Relaxed surfaces of Si (C2/m)

Miller indices refer to the conventional cell with roughly a = 13.2 Å, b = 7.6 Å, c = 29.3 Å, beta = 90.0°. A slab's termination, or an adsorbate's site, needn't be the most stable one. Unless it was free, the lattice is the bulk crystal's, which may come from another functional.

A (110) slab (Si148), relaxed in r2SCAN with the first 51 atoms held:
148
Lattice="7.6461 0 0 0.581 29.3464 0 0 0 26.2741" pbc="T T F"
Si 7.656 12.867 10.687
Si 6.242 16.891 11.173
Si 2.485 16.892 11.291
Si 2.499 19.293 11.311
Si 6.291 19.297 11.258
Si 2.486 26.527 11.401
Si 6.336 26.521 11.405
Si 2.487 28.881 11.427
Si 6.331 28.876 11.431
Si 1.935 6.562 11.49
Si 5.693 6.578 11.475
Si 1.938 8.905 11.516
Si 5.654 8.928 11.483
Si 4.409 20.231 12.331
Si 0.567 20.031 12.435
Si 4.406 22.58 12.401
Si 3.828 0.28 12.55
Si 7.651 0.348 12.534
Si 3.768 12.269 12.549
Si 0.577 22.432 12.457
Si 3.827 2.636 12.582
Si 7.651 2.708 12.561
Si 3.793 9.861 12.593
Si 7.607 9.36 12.663
Si 7.614 11.606 12.685
Si 7.48 14.165 12.791
Si 6.326 16.347 13.483
Si 2.482 23.293 13.548
Si 2.68 16.286 13.601
Si 6.328 23.286 13.561
Si 2.486 25.658 13.581
Si 6.329 25.653 13.588
Si 1.927 3.461 13.686
Si 5.73 3.466 13.68
Si 1.931 5.826 13.72
Si 5.73 5.833 13.707
Si 1.732 12.833 13.667
Si 5.732 12.773 13.785
Si 4.578 14.954 14.477
Si 4.445 17.513 14.583
Si 4.452 19.76 14.605
Si 0.645 16.85 14.719
Si 0.619 19.258 14.675
Si 4.407 26.411 14.706
Si 0.585 26.484 14.686
Si 0.584 28.839 14.718
Si 4.407 28.771 14.734
Si 3.836 6.687 14.811
Si 3.845 9.088 14.833
Si 7.652 6.539 14.867
Si 7.649 8.888 14.937
Si 2.31 15.824 6.709
Si 2.52 25.797 6.779
Si 5.801 6.045 6.901
Si 5.631 23.403 6.97
Si 1.252 3.614 7.111
Si 1.589 13.437 7.277
Si 6.79 13.562 7.429
Si 3.367 23.812 7.477
Si 6.129 25.544 7.512
Si 6.632 4.044 7.6
Si 1.768 5.759 7.64
Si 6.352 15.83 7.55
Si 0.554 19.578 7.566
Si 0.639 17.203 7.729
Si 4.388 29.139 7.742
Si 7.703 9.374 7.882
Si 4.275 26.817 7.983
Si 7.566 7.036 8.128
Si 4.188 16.621 8.057
Si 0.612 26.367 8.056
Si 3.886 6.605 8.182
Si 4.374 18.968 8.459
Si 0.577 28.646 8.564
Si 3.841 8.902 8.702
Si 2.389 20.044 9.019
Si 6.369 20.075 9.001
Si 0.596 14.549 9.081
Si 2.501 22.43 9.124
Si 6.232 22.467 9.063
Si 1.999 0.314 9.16
Si 5.634 0.283 9.152
Si 5.757 2.637 9.224
Si 1.826 2.668 9.209
Si 1.853 9.924 9.335
Si 5.865 9.903 9.253
Si 5.827 12.3 9.333
Si 2.025 12.357 9.437
Si 0.572 16.608 10.016
Si 0.544 23.234 10.195
Si 4.404 23.392 10.222
Si 4.423 25.789 10.198
Si 3.798 3.384 10.302
Si 7.655 5.919 10.303
Si 4.298 15.798 10.285
Si 0.588 25.633 10.321
Si 7.637 3.534 10.375
Si 3.818 5.727 10.387
Si 3.983 13.33 10.411
Si 5.735 0.325 15.816
Si 6.396 20.098 15.831
Si 2.448 22.477 15.783
Si 6.327 22.469 15.846
Si 1.935 0.244 15.918
Si 1.907 2.667 15.888
Si 1.905 9.869 15.911
Si 2.506 20.072 15.87
Si 5.701 2.729 15.958
Si 5.806 9.811 16.003
Si 5.911 12.159 15.984
Si 1.935 12.252 15.963
Si 4.364 16.212 16.429
Si 0.4 15.655 16.847
Si 4.368 23.222 16.938
Si 0.553 23.336 16.938
Si 7.731 13.244 17.02
Si 4.286 25.606 16.969
Si 0.705 25.695 16.993
Si 3.749 3.559 17.052
Si 7.644 3.574 17.051
Si 3.905 5.964 17.086
Si 7.532 5.978 17.186
Si 3.975 12.667 17.173
Si 6.292 26.619 17.575
Si 1.925 6.982 17.808
Si 2.495 16.314 17.823
Si 6.106 16.528 17.925
Si 2.36 18.764 18.032
Si 6.299 19.019 17.981
Si 2.393 28.53 18.122
Si 6.344 28.912 18.07
Si 5.639 8.977 18.219
Si 1.925 9.329 18.233
Si 2.512 26.217 18.398
Si 4.246 19.996 18.477
Si 1.399 21.794 18.489
Si 3.658 0.458 18.598
Si 5.653 6.594 18.556
Si 0.882 2.161 18.655
Si 7.48 10.266 18.711
Si 3.933 10.612 18.659
Si 4.27 14.766 18.651
Si 3.682 22.146 18.95
Si 3.147 2.597 19.14
Si 7.163 12.469 19.224
Si 0.561 19.769 19.187
Si 0.04 0.164 19.32
Si 4.798 12.617 19.616

A (22-1) slab (Si296), relaxed in r2SCAN with the first 108 atoms held:
296
Lattice="7.6461 0 0 -2.6583 58.9901 0 0 0 26.6937" pbc="T T F"
Si 0.003 10.094 11.06
Si 0.591 27.052 11.123
Si -0.754 56.435 11.125
Si 3.09 56.43 11.132
Si 3.836 7.893 11.182
Si 4.414 26.942 11.152
Si -1.304 37.225 11.191
Si 2.453 37.238 11.174
Si 0.006 7.751 11.255
Si 4.418 24.589 11.398
Si 0.597 24.734 11.355
Si -0.757 54.08 11.357
Si 3.089 54.075 11.371
Si 0.528 43.014 11.603
Si 4.241 44.926 11.63
Si 1.928 13.529 11.719
Si 5.816 13.543 11.836
Si 4.375 42.37 11.812
Si 0.003 0.733 11.898
Si 3.826 0.667 11.921
Si 4.402 17.596 11.867
Si -1.333 30.234 11.918
Si 2.511 30.23 11.922
Si 0.554 40.627 11.916
Si 1.914 11.14 11.969
Si 5.768 11.142 12.022
Si 4.368 40.136 12.043
Si 3.087 47.171 12.073
Si 4.992 57.379 12.13
Si 0.48 17.162 12.19
Si 2.516 27.887 12.161
Si 6.312 27.892 12.156
Si -0.559 47.124 12.196
Si 1.168 57.309 12.159
Si 1.926 3.942 12.691
Si 5.722 3.947 12.686
Si 0.112 14.673 12.657
Si 0.588 33.445 12.717
Si 4.412 33.515 12.688
Si -1.507 43.7 12.651
Si 2.471 20.692 12.825
Si 2.493 43.653 12.774
Si 1.212 50.688 12.804
Si 1.925 1.6 12.93
Si 5.727 1.604 12.925
Si 6.324 20.694 12.878
Si 0.589 31.101 12.949
Si 4.412 31.167 12.926
Si 5.026 50.197 12.931
Si 3.836 14.238 12.98
Si 2.422 18.291 13.011
Si 1.205 48.454 13.035
Si 6.311 18.305 13.129
Si 1.339 45.898 13.217
Si 5.051 47.81 13.244
Si 3.82 7.245 13.449
Si -0.005 7.1 13.493
Si -1.309 36.744 13.49
Si 2.491 36.749 13.476
Si 0.586 24.083 13.592
Si 0.001 4.782 13.724
Si 3.824 4.892 13.695
Si 4.403 23.941 13.665
Si -1.312 34.389 13.722
Si 2.49 34.394 13.715
Si -0.762 53.599 13.656
Si 3.127 53.586 13.673
Si 0.589 21.74 13.787
Si 4.393 21.553 13.913
Si 3.165 51.25 13.929
Si -0.765 51.269 13.894
Si 1.834 10.413 14.213
Si 5.764 10.394 14.248
Si 0.606 40.11 14.229
Si 2.509 27.269 14.427
Si 6.311 27.274 14.42
Si 4.41 39.923 14.355
Si 1.175 56.772 14.447
Si 4.998 56.881 14.417
Si 1.872 8.077 14.469
Si 5.761 8.064 14.486
Si 4.413 37.581 14.549
Si 0.596 37.722 14.477
Si 5.004 54.563 14.649
Si 2.508 24.914 14.666
Si 6.308 24.919 14.652
Si 1.179 54.419 14.692
Si -0.053 13.853 14.898
Si 3.66 15.765 14.925
Si -1.312 43.358 15.013
Si 3.794 13.209 15.107
Si 2.577 43.372 15.131
Si 1.93 1.069 15.216
Si 5.732 1.073 15.212
Si -0.027 11.466 15.211
Si 0.587 30.496 15.215
Si 4.41 30.562 15.192
Si 1.163 47.425 15.162
Si 3.787 10.975 15.337
Si -1.326 40.97 15.263
Si 2.528 40.972 15.316
Si 2.506 18.01 15.368
Si 4.411 28.218 15.425
Si 6.506 17.963 15.491
Si 0.587 28.148 15.453
Si 4.887 46.991 15.485
Si -0.723 57.716 15.456
Si 3.073 57.721 15.45
Si 2.736 36.272 6.734
Si 3.889 6.777 6.751
Si 0.564 23.317 6.994
Si -0.723 52.816 7.064
Si 7.011 4.419 7.181
Si 5.052 21.075 7.219
Si 5.795 33.871 7.189
Si 5.79 10.204 7.354
Si 4.792 39.664 7.393
Si 2.393 50.533 7.354
Si -0.136 6.614 7.491
Si 6.401 26.793 7.492
Si -1.278 36.059 7.496
Si 1.129 56.345 7.476
Si 4.733 4.854 7.63
Si 4.598 23.256 7.644
Si 3.522 34.329 7.616
Si 2.886 52.726 7.659
Si 5.65 7.909 7.837
Si 0.252 15.477 7.787
Si -0.335 21.405 7.816
Si 1.978 7.534 7.935
Si 4.517 37.37 7.857
Si 0.114 50.866 7.858
Si 1.049 54.06 7.941
Si 6.47 24.522 8.013
Si 0.842 36.959 7.954
Si 3.898 13.373 8.107
Si 2.484 24.156 8.081
Si 4.993 53.634 8.132
Si 1.989 9.886 8.192
Si 2.905 42.798 8.193
Si 1.896 0.456 8.295
Si 2.489 26.485 8.348
Si 0.652 29.954 8.268
Si 0.978 39.297 8.361
Si 5.029 55.976 8.378
Si 2.935 40.482 8.532
Si 3.969 11.034 8.599
Si -0.045 10.868 8.725
Si 1.084 46.257 8.706
Si 0.165 13.304 8.77
Si 4.56 27.432 8.808
Si 0.53 27.65 8.795
Si -1.059 40.343 8.832
Si 2.972 56.969 8.806
Si -0.653 57.136 8.807
Si 2.104 16.611 8.97
Si 5.78 0.287 9.12
Si 6.129 16.587 9.069
Si 4.453 29.733 9.123
Si 1.15 43.967 9.198
Si -0.742 42.661 9.303
Si 3.847 3.609 9.384
Si -0.037 3.686 9.356
Si 4.369 20.379 9.371
Si -1.323 33.087 9.353
Si 2.58 33.091 9.362
Si 5.678 14.148 9.491
Si 2.262 14.294 9.549
Si 4.174 17.94 9.455
Si 4.714 43.545 9.509
Si 4.866 45.956 9.526
Si 3.042 49.713 9.484
Si 3.726 1.242 9.568
Si 0.137 1.33 9.586
Si 0.485 20.189 9.617
Si -1.164 30.737 9.561
Si 2.437 30.745 9.582
Si -0.782 49.601 9.593
Si 2.923 47.312 9.744
Si -0.73 47.168 9.874
Si 0.335 17.776 9.95
Si 5.754 6.987 10.103
Si 4.429 36.449 10.103
Si 1.94 6.916 10.219
Si 0.589 36.255 10.201
Si 1.185 53.199 10.229
Si 6.316 23.697 10.309
Si 1.921 4.547 10.373
Si 5.741 4.607 10.436
Si 2.476 23.654 10.4
Si 0.616 33.932 10.374
Si 4.472 34.077 10.414
Si 4.993 53.044 10.425
Si 2.442 21.237 10.503
Si 1.17 50.801 10.461
Si 6.233 21.271 10.597
Si 4.963 50.634 10.568
Si 2.363 39.565 10.807
Si 3.827 10.277 10.904
Si 4.275 15.492 10.934
Si -1.286 39.535 11.014
Si 5.535 14.574 15.923
Si 0.622 16.435 15.946
Si 0.009 4.4 16.046
Si 3.849 4.477 16.05
Si 2.522 33.869 15.995
Si 4.566 44.564 15.965
Si 1.986 14.261 16.115
Si -1.314 33.918 16.066
Si -0.844 48.187 16.111
Si -0.833 50.571 16.099
Si 3.83 2.078 16.185
Si 4.405 21.067 16.193
Si 0.553 21.391 16.167
Si -1.309 31.514 16.194
Si 3.072 50.498 16.229
Si -0.01 1.981 16.308
Si 2.508 31.461 16.288
Si 0.595 43.573 16.268
Si 0.651 19.11 16.462
Si 3.026 48.111 16.467
Si 4.5 18.694 16.6
Si 1.825 7.89 16.824
Si 5.864 7.877 16.836
Si 0.562 37.324 16.833
Si 4.542 37.252 16.913
Si 1.946 5.482 17.044
Si 6.441 24.438 16.982
Si 2.406 24.507 17.029
Si 0.624 34.92 17.024
Si 1.266 53.817 17.011
Si 4.844 53.885 16.992
Si 5.779 5.45 17.073
Si 4.382 34.847 17.093
Si 3.851 9.101 17.185
Si 6.212 22.11 17.248
Si 2.516 22.163 17.183
Si 1.114 51.43 17.167
Si 4.971 51.505 17.204
Si 2.56 38.396 17.43
Si 0.048 11.163 17.541
Si 4.45 25.488 17.456
Si -0.751 54.83 17.487
Si -1.331 40.601 17.614
Si 0.806 45.417 17.603
Si 2.67 40.727 17.699
Si 0.673 27.543 17.786
Si 4.292 27.77 17.784
Si 3.18 56.99 17.75
Si -0.835 57.145 17.779
Si 4.038 11.315 17.868
Si 1.996 12.487 17.978
Si -1.254 38.23 18.031
Si 0.641 41.92 17.994
Si 0.043 8.799 18.076
Si 5.878 14.67 18.226
Si -1.283 28.717 18.232
Si -0.442 47.373 18.233
Si 1.228 58.148 18.211
Si 0.266 15.985 18.255
Si 0.558 25.237 18.319
Si 4.618 43.96 18.266
Si 3.052 54.672 18.314
Si 3.807 1.494 18.483
Si 2.235 14.724 18.547
Si -1.273 31.037 18.526
Si 0.121 1.113 18.592
Si 5.979 12.322 18.648
Si 2.37 30.662 18.591
Si 0.46 18.343 18.697
Si 1.054 4.205 18.759
Si 1.49 33.701 18.795
Si 4.554 41.619 18.84
Si 2.987 47.497 18.843
Si 5.912 2.421 18.92
Si 4.112 17.869 18.892
Si 4.247 31.934 18.941
Si 3.302 20.919 18.964
Si 2.704 45.142 19.016
Si 0.162 50.342 19.011
Si 2.446 28.39 19.094
Si 4.962 57.814 19.07
Si 6.425 4.609 19.2
Si 5.984 19.203 19.152
Si 3.763 34.122 19.263
Si -1.05 45.049 19.254
Si 5.563 21.419 19.448
Si 5.113 48.417 19.441
Si -2.089 50.667 19.357
Si 4.158 15.606 19.523
Si 1.884 2.271 19.62
Si 0.852 43.763 19.647
Si 0.632 31.804 19.695
Si 0.993 48.357 19.841
Si 2.37 19.058 19.929
Si -0.958 47.089 20.613

A (403) slab (Si296), relaxed in r2SCAN with the first 146 atoms held:
296
Lattice="7.6488 0 0 -3.8244 62.4022 0 0 0 25.8612" pbc="T T F"
Si 1.777 12.065 10.813
Si 5.872 12.065 10.813
Si 0 43.267 10.816
Si 3.824 15.403 10.856
Si 0 15.609 10.938
Si 1.936 18.863 10.915
Si 5.713 18.863 10.915
Si 0 22.184 10.94
Si -1.83 46.815 10.858
Si 1.83 46.815 10.858
Si 3.824 50.063 10.9
Si 0 1.014 11.017
Si 3.824 22.254 10.975
Si 1.898 25.558 10.991
Si 5.751 25.558 10.991
Si 3.824 28.832 10.999
Si 0 28.94 11.044
Si 0 35.208 11.003
Si 3.824 43.906 10.989
Si 0 50.209 10.951
Si -1.93 53.457 10.954
Si 1.93 53.457 10.954
Si 0 56.761 10.973
Si 3.824 56.826 11.006
Si -1.897 60.141 11.028
Si 1.897 60.141 11.028
Si 3.824 1.162 11.086
Si 1.851 4.494 11.13
Si 5.798 4.494 11.13
Si 3.824 7.618 11.09
Si 0 8.155 11.145
Si -1.959 32.213 11.068
Si 1.959 32.213 11.068
Si 3.824 35.698 11.131
Si -1.721 38.843 11.198
Si 1.721 38.843 11.198
Si -2.103 42.387 11.549
Si 2.103 42.387 11.549
Si 0 10.673 11.602
Si 1.851 14.333 11.618
Si 5.798 14.333 11.618
Si 0 45.531 11.617
Si 3.824 11.209 11.658
Si 3.824 17.665 11.662
Si 0 17.813 11.731
Si 1.928 21.088 11.719
Si 5.721 21.088 11.719
Si 0 24.403 11.742
Si 3.824 46.021 11.744
Si -1.865 49.017 11.679
Si 1.865 49.017 11.679
Si 3.824 52.289 11.704
Si 0 52.398 11.749
Si 0 3.218 11.81
Si 3.824 24.468 11.774
Si 1.895 27.772 11.794
Si 5.754 27.772 11.794
Si 3.824 31.02 11.797
Si 0 31.167 11.847
Si 0 37.323 11.759
Si -1.926 55.671 11.757
Si 1.926 55.671 11.757
Si 0 58.975 11.772
Si 3.824 59.046 11.808
Si -1.889 62.366 11.832
Si 1.889 62.366 11.832
Si 3.824 3.424 11.891
Si 1.777 6.762 11.935
Si 5.872 6.762 11.935
Si -1.995 34.414 11.889
Si 1.995 34.414 11.889
Si 3.824 37.962 11.932
Si 0 39.679 12.774
Si 3.824 9.224 13.087
Si 0 10.941 13.929
Si -2.048 42.141 13.926
Si 2.048 42.141 13.926
Si 1.83 14.489 13.972
Si 5.819 14.489 13.972
Si 3.824 17.737 14.014
Si 0 45.479 13.97
Si -1.889 48.939 14.029
Si 1.889 48.939 14.029
Si 0 2.882 14.117
Si 3.824 11.58 14.102
Si 0 17.883 14.064
Si 1.93 21.131 14.067
Si 5.719 21.131 14.067
Si 0 24.435 14.087
Si 3.824 24.5 14.119
Si 1.897 27.815 14.142
Si 5.752 27.815 14.142
Si 3.824 31.09 14.13
Si 3.824 45.685 14.051
Si 0 52.33 14.089
Si 3.824 52.26 14.053
Si -1.926 55.635 14.104
Si 1.926 55.635 14.104
Si 0 58.908 14.113
Si 3.824 3.372 14.245
Si 0 31.238 14.2
Si -1.973 34.57 14.243
Si 1.973 34.57 14.243
Si 0 37.694 14.203
Si 3.824 59.017 14.157
Si -1.865 62.289 14.182
Si 1.865 62.289 14.182
Si 1.721 6.517 14.312
Si 5.928 6.517 14.312
Si 3.824 38.231 14.259
Si 2.103 10.061 14.663
Si 5.545 10.061 14.663
Si 0 13.205 14.73
Si 3.824 40.749 14.716
Si -1.973 44.409 14.731
Si 1.973 44.409 14.731
Si 1.865 16.691 14.793
Si 5.783 16.691 14.793
Si 3.824 19.963 14.818
Si 0 41.285 14.771
Si 0 47.741 14.775
Si 3.824 47.89 14.844
Si -1.897 51.164 14.833
Si 1.897 51.164 14.833
Si 0 4.997 14.872
Si 3.824 13.695 14.858
Si 0 20.072 14.862
Si 1.926 23.345 14.87
Si 5.723 23.345 14.87
Si 0 26.649 14.886
Si 3.824 26.72 14.922
Si 1.889 30.04 14.946
Si 5.76 30.04 14.946
Si 3.824 33.294 14.923
Si 0 54.545 14.888
Si 3.824 54.479 14.855
Si -1.93 57.849 14.908
Si 1.93 57.849 14.908
Si 0 61.096 14.91
Si 1.995 2.088 15.003
Si 5.654 2.088 15.003
Si 3.824 5.636 15.045
Si 0 33.5 15.005
Si -2.048 36.838 15.049
Si 2.048 36.838 15.049
Si 3.824 61.243 14.961
Si 0.014 11.467 6.728
Si 3.823 8.357 7.4
Si 3.824 13.14 7.389
Si 0.019 20.039 7.439
Si 0.002 47.826 7.369
Si 0.002 54.669 7.435
Si 1.97 16.658 7.452
Si 0 61.581 7.542
Si -0.006 26.954 7.596
Si 3.826 33.889 7.649
Si 0 6.082 7.677
Si 3.823 26.939 7.656
Si 0.004 40.711 7.701
Si 0.005 36.246 7.805
Si -0.009 13.374 7.864
Si -1.872 44.346 8.095
Si 1.88 44.344 8.132
Si 1.872 51.259 8.15
Si 3.829 47.742 8.199
Si -1.868 51.257 8.185
Si 3.824 54.641 8.212
Si -1.876 58.145 8.247
Si 1.983 9.569 8.33
Si 5.664 9.567 8.332
Si 5.661 16.612 8.274
Si 5.783 23.592 8.349
Si 1.876 58.145 8.251
Si 3.824 61.564 8.334
Si 1.978 2.702 8.361
Si 5.67 2.703 8.362
Si 3.771 20.025 8.352
Si 1.851 23.599 8.367
Si 2.002 12.01 8.468
Si 5.646 12.006 8.469
Si 3.71 15.343 8.455
Si 0.119 15.672 8.544
Si 1.788 18.828 8.515
Si 5.835 18.958 8.526
Si 1.887 30.482 8.476
Si 5.757 30.483 8.487
Si -1.871 37.358 8.483
Si 1.886 37.357 8.466
Si 0.001 43.023 8.453
Si -1.768 46.684 8.488
Si 1.775 46.688 8.489
Si 0.006 49.945 8.54
Si 3.823 50.064 8.513
Si 0 1.493 8.635
Si -0.005 22.197 8.556
Si 3.815 22.37 8.588
Si 1.891 25.923 8.589
Si 5.749 25.917 8.594
Si 3.822 29.158 8.643
Si 3.832 43.221 8.619
Si -1.788 53.572 8.572
Si 1.79 53.569 8.573
Si 0 56.805 8.58
Si 3.825 56.945 8.621
Si 1.791 60.459 8.65
Si 3.824 1.307 8.723
Si -0.002 29.122 8.674
Si -1.998 32.809 8.725
Si 2 32.807 8.726
Si 3.826 40.809 8.741
Si -1.791 60.459 8.65
Si 1.832 5.02 8.769
Si 5.816 5.021 8.769
Si 3.823 6.359 8.786
Si -0.001 8.223 8.795
Si 0.002 34.121 8.844
Si 3.828 36.027 8.789
Si -1.756 39.662 8.879
Si 1.762 39.659 8.879
Si 3.824 9.498 9.839
Si 3.823 40.784 11.063
Si 0.002 8.119 14.799
Si 0.001 39.405 16.022
Si 2.063 9.245 16.983
Si 5.581 9.241 16.982
Si 3.822 14.783 17.017
Si -0.002 8.094 17.12
Si -0.003 12.876 17.072
Si 1.824 16.097 17.135
Si 5.823 16.095 17.137
Si 3.825 40.68 17.066
Si 0.001 42.545 17.075
Si -1.992 43.883 17.093
Si 1.993 43.884 17.092
Si 0 47.596 17.138
Si -0.008 5.683 17.242
Si 0.003 19.745 17.218
Si 3.827 19.781 17.187
Si 3.825 47.411 17.226
Si -1.791 50.846 17.212
Si 1.791 50.846 17.211
Si 3.824 54.36 17.24
Si 1.934 22.98 17.272
Si 5.724 22.986 17.268
Si 0.01 26.534 17.273
Si 3.83 26.706 17.305
Si 5.638 29.945 17.335
Si 2.036 30.075 17.346
Si 3.705 33.232 17.318
Si 0 54.5 17.281
Si -1.79 57.736 17.288
Si 1.788 57.733 17.289
Si 3.826 61.241 17.349
Si -0.006 61.36 17.321
Si 2.049 2.215 17.372
Si 5.593 2.219 17.373
Si 3.823 5.88 17.408
Si 1.939 11.546 17.395
Si 5.696 11.545 17.378
Si 1.938 18.421 17.385
Si 5.716 18.42 17.374
Si 0.115 33.56 17.406
Si -1.821 36.897 17.392
Si 1.822 36.893 17.393
Si 1.974 25.304 17.494
Si 5.69 25.311 17.512
Si 0.053 28.879 17.509
Si -1.84 39.336 17.529
Si 1.842 39.334 17.531
Si -1.845 46.2 17.499
Si 1.846 46.201 17.5
Si 3.825 49.741 17.527
Si -1.836 32.292 17.587
Si -1.876 53.161 17.61
Si 1.876 53.161 17.614
Si 3.824 56.664 17.649
Si -0.005 1.161 17.662
Si 1.944 4.559 17.729
Si -1.872 60.046 17.711
Si 1.868 60.049 17.676
Si 5.697 4.558 17.766
Si 3.833 35.529 17.997
Si 3.819 12.658 18.057
Si 3.821 8.193 18.16
Si -0.002 15.014 18.213
Si 0.002 21.964 18.205
Si 3.825 42.821 18.184
Si 3.831 21.949 18.265
Si 0 49.724 18.32
Si 3.805 28.865 18.422
Si 1.854 32.245 18.41
Si -0.002 56.637 18.426
Si 3.822 1.078 18.492
Si 0 35.763 18.472
Si 0.001 40.547 18.461
Si 3.811 37.436 19.133
